Relaxed structures: Fm-3m Al(110) on Cmce BaSiN2(010)

4 cells of Al(110) on 1 of BaSiN2(010), with [1-10] along [100]; the film is strained by −0.5% and −4.8% in the plane and +3.2% along its normal. The learned potential PET-MAD placed the film on the substrate, for up to three pairs of terminations. DFT then relaxed up to 6 Å on each side of the interface, with the rest of the substrate held and the rest of the film rigid, and the same atoms of each slab alone.

The interface (Al36Ba16N32Si16), relaxed in r2SCAN+rVV10:
100
Lattice="5.5994 0 0 0 7.5741 0 0 0 48" pbc="T T F"
Ba 2.805 0.371 6.679
Ba 0.004 3.434 6.672
N 0 0.67 7.387
N 2.801 3.132 7.388
N 1.401 5.685 7.474
N 4.201 5.688 7.471
Si 2.802 4.818 7.953
Si 0.002 6.558 7.952
Si 0.003 1.087 9.113
Si 2.803 2.716 9.115
N 1.403 1.901 9.676
N 4.201 1.9 9.677
N 2.803 4.391 9.686
N 0.002 6.987 9.683
Ba 0.001 4.317 10.409
Ba 2.803 7.06 10.406
Ba 0 0.492 12.355
Ba 2.8 3.295 12.355
N 2.8 0.611 13.071
N 0 3.176 13.071
N 1.4 5.681 13.12
N 4.2 5.681 13.12
Si 0 4.85 13.665
Si 2.8 6.511 13.665
Si 2.8 1.063 14.786
Si 0 2.724 14.786
N 1.4 1.893 15.331
N 4.2 1.893 15.331
N 0 4.398 15.38
N 2.8 6.963 15.38
Ba 2.8 4.279 16.096
Ba 0 7.082 16.096
Ba 2.8 0.492 18.04
Ba 0 3.295 18.04
N 0 0.611 18.756
N 2.8 3.176 18.756
N 1.4 5.681 18.806
N 4.2 5.681 18.806
Si 2.8 4.85 19.35
Si 0 6.511 19.35
Si 0 1.063 20.471
Si 2.8 2.724 20.471
N 1.4 1.893 21.016
N 4.2 1.893 21.016
N 2.8 4.398 21.066
N 0 6.963 21.066
Ba 0 4.279 21.781
Ba 2.8 7.082 21.781
Ba 5.596 0.486 23.707
Ba 2.796 3.296 23.707
N 1.394 5.676 24.461
N 4.194 5.679 24.461
N 2.792 0.695 24.559
N 5.592 3.086 24.559
Si 5.593 4.821 25.031
Si 2.793 6.534 25.031
Si 2.791 1.028 26.33
Si 5.591 2.753 26.33
N 5.591 4.43 26.735
N 2.791 6.925 26.735
N 1.39 1.89 26.994
N 4.19 1.891 26.994
Ba 2.79 4.38 27.359
Ba 5.59 6.976 27.357
Al 1.389 1.892 29.087
Al 4.189 1.892 29.087
Al 1.389 5.684 30.075
Al 4.188 5.685 30.075
Al 2.788 0.25 30.849
Al 5.587 3.542 30.84
Al 5.588 0.244 30.883
Al 2.788 3.548 30.877
Al 1.386 1.9 32.55
Al 4.186 1.9 32.55
Al 1.384 5.686 32.632
Al 4.184 5.686 32.632
Al 2.784 0.022 34.011
Al 5.584 0.021 34.012
Al 2.784 3.778 34.012
Al 5.584 3.777 34.011
Al 1.385 1.9 35.477
Al 4.184 1.9 35.477
Al 1.385 5.687 35.477
Al 4.184 5.687 35.477
Al 2.786 0.005 36.944
Al 5.586 0.005 36.944
Al 2.786 3.792 36.944
Al 5.586 3.792 36.944
Al 1.387 1.9 38.374
Al 4.187 1.9 38.374
Al 1.387 5.688 38.374
Al 4.187 5.688 38.374
Al 2.789 0.006 39.849
Al 5.588 0.006 39.849
Al 2.789 3.793 39.849
Al 5.588 3.793 39.849
Al 1.389 1.899 41.258
Al 4.189 1.899 41.258
Al 1.389 5.686 41.258
Al 4.189 5.686 41.258

The strained slab of Fm-3m Al(110) alone (Al36), relaxed in r2SCAN+rVV10:
36
Lattice="5.5994 0 0 0 7.5741 0 0 0 25.6" pbc="T T F"
Al 1.378 1.911 7.103
Al 4.178 1.911 7.103
Al 1.378 5.696 7.103
Al 4.178 5.696 7.103
Al 2.778 0.017 8.442
Al 5.577 0.017 8.442
Al 2.778 3.804 8.443
Al 5.577 3.804 8.444
Al 1.377 1.91 9.926
Al 4.177 1.91 9.926
Al 1.377 5.697 9.926
Al 4.177 5.697 9.926
Al 2.777 0.017 11.356
Al 5.577 0.017 11.356
Al 2.777 3.804 11.356
Al 5.577 3.804 11.356
Al 1.377 1.91 12.799
Al 4.177 1.91 12.799
Al 1.377 5.697 12.799
Al 4.177 5.697 12.799
Al 2.779 0.015 14.266
Al 5.578 0.015 14.266
Al 2.779 3.802 14.266
Al 5.578 3.802 14.266
Al 1.38 1.911 15.696
Al 4.179 1.911 15.696
Al 1.38 5.698 15.696
Al 4.179 5.698 15.696
Al 2.781 0.016 17.171
Al 5.581 0.016 17.171
Al 2.781 3.803 17.171
Al 5.581 3.803 17.171
Al 1.382 1.909 18.581
Al 4.182 1.909 18.581
Al 1.382 5.696 18.581
Al 4.182 5.696 18.581
